Relaxed surfaces of NaAs4O6Cl (Cm)

Miller indices refer to the conventional cell with roughly a = 9.2 Å, b = 5.3 Å, c = 8.7 Å, beta = 101.8°. A slab's termination, or an adsorbate's site, needn't be the most stable one. Unless it was free, the lattice is the bulk crystal's, which may come from another functional.

A (112) slab (16 As, 4 Cl, 4 Na and 24 O atoms), relaxed in r2SCAN+rVV10 with the first 22 atoms held:
48
Lattice="5.3004 0 0 -1.6161 13.1401 0 0 0 25.4413" pbc="T T F"
O 0.782 2.832 10.634
O 3.412 2.864 10.612
As 1.82 9.984 10.609
As 4.766 4.053 10.908
Cl 1.979 6.382 11.189
Na -1.608 13.131 11.286
As -0.84 8.828 11.578
O 3.146 10.044 11.85
As 2.109 2.898 11.883
O 0.515 10.013 11.874
O 2.084 1.093 12.116
O -0.766 8.306 13.325
As -0.791 6.503 13.566
O -0.815 12.523 13.569
O 1.855 12.492 13.591
As 2.155 0.572 13.865
Cl 4.669 2.901 14.146
Na 1.081 9.651 14.243
As 1.849 5.347 14.536
O 3.205 6.532 14.832
O 0.535 6.563 14.807
As 3.183 12.558 14.84
As 2.464 6.267 6.532
O 4.07 5.752 7.032
O 0.749 2.061 7.324
Cl 2.402 8.324 7.426
As 0.935 0.435 7.474
O 1.413 5.437 7.731
Na 2.298 3.092 8.532
As -0.139 6.065 8.469
As 1.969 12.288 8.563
O 2.424 0.466 8.653
O 5.059 0.034 8.944
O 4.709 4.508 9.171
O 1.81 11.736 10.324
O 3.192 10.805 15.137
O 1.902 4.886 16.274
O 1.524 9.423 16.536
O 4.169 8.947 16.828
Na 4.324 6.341 16.909
As 3.02 10.278 16.904
As 1.439 3.331 16.971
O -0.121 3.96 17.695
Cl 4.201 1.074 18.02
As 0.36 8.985 18.008
O 0.567 7.36 18.135
O 2.522 3.637 18.415
As 4.136 3.134 18.905

A (112) slab (24 As, 6 Cl, 6 Na and 36 O atoms), relaxed in r2SCAN+rVV10 with the first 24 atoms held:
72
Lattice="5.3004 0 0 -1.6161 13.1401 0 0 0 31.3562" pbc="T T F"
O -0.766 8.306 13.325
As -0.791 6.503 13.566
O -0.815 12.523 13.569
O 1.855 12.492 13.591
As 2.155 0.572 13.865
Cl 4.669 2.901 14.146
Na 1.081 9.651 14.243
As 1.849 5.347 14.536
O 3.205 6.532 14.832
O 0.535 6.563 14.807
As 3.183 12.558 14.84
O 3.157 10.753 15.074
O 1.924 4.825 16.282
As 1.899 3.023 16.524
O -0.755 9.011 16.549
O 1.875 9.043 16.527
As 3.229 10.232 16.823
Cl 0.442 12.561 17.104
Na 3.771 6.17 17.201
As 4.539 1.867 17.493
O 0.594 3.052 17.789
O 3.225 3.083 17.765
As 0.572 9.077 17.798
O 0.546 7.272 18.031
As 2.479 6.192 6.563
O 4.087 5.659 7.053
Cl 2.456 8.253 7.442
O 0.803 2.137 7.475
As 0.959 0.501 7.558
O 1.439 5.386 7.786
As -0.129 6.016 8.477
Na 2.544 2.986 8.626
As 2.007 12.296 8.619
O 2.473 0.488 8.7
O 5.086 0.061 9.017
O 4.7 4.485 9.232
O 1.819 11.74 10.364
As 1.787 9.974 10.631
O 1.009 2.974 10.671
O 3.636 2.797 10.812
As -0.383 4.077 10.97
Na 5.159 0.063 11.365
Cl 1.875 6.532 11.508
As -0.859 8.799 11.606
O 3.114 9.988 11.846
O 0.473 10.004 11.857
As 2.263 2.918 11.974
O 2.1 1.129 12.158
O 4.602 1.309 19.205
As 2.802 12.666 19.382
O 4.565 5.602 19.508
O 1.921 5.57 19.553
As 0.609 6.795 19.756
Cl 3.21 8.936 19.815
Na 1.411 2.595 20.011
As 0.145 11.503 20.388
O 1.421 12.783 20.536
As 3.267 5.631 20.749
O -1.262 12.58 20.701
O 3.267 3.864 21.025
O 0.384 11.09 22.124
O 1.58 2.424 22.352
O 4.197 1.959 22.679
Na 2.515 12.612 22.727
As 3.057 3.302 22.763
As -0.089 9.567 22.893
O 3.64 10.201 23.574
As 0.418 1.945 23.811
O 0.59 0.309 23.868
Cl 2.629 7.339 23.959
O 0.994 9.935 24.315
As 2.604 9.412 24.809
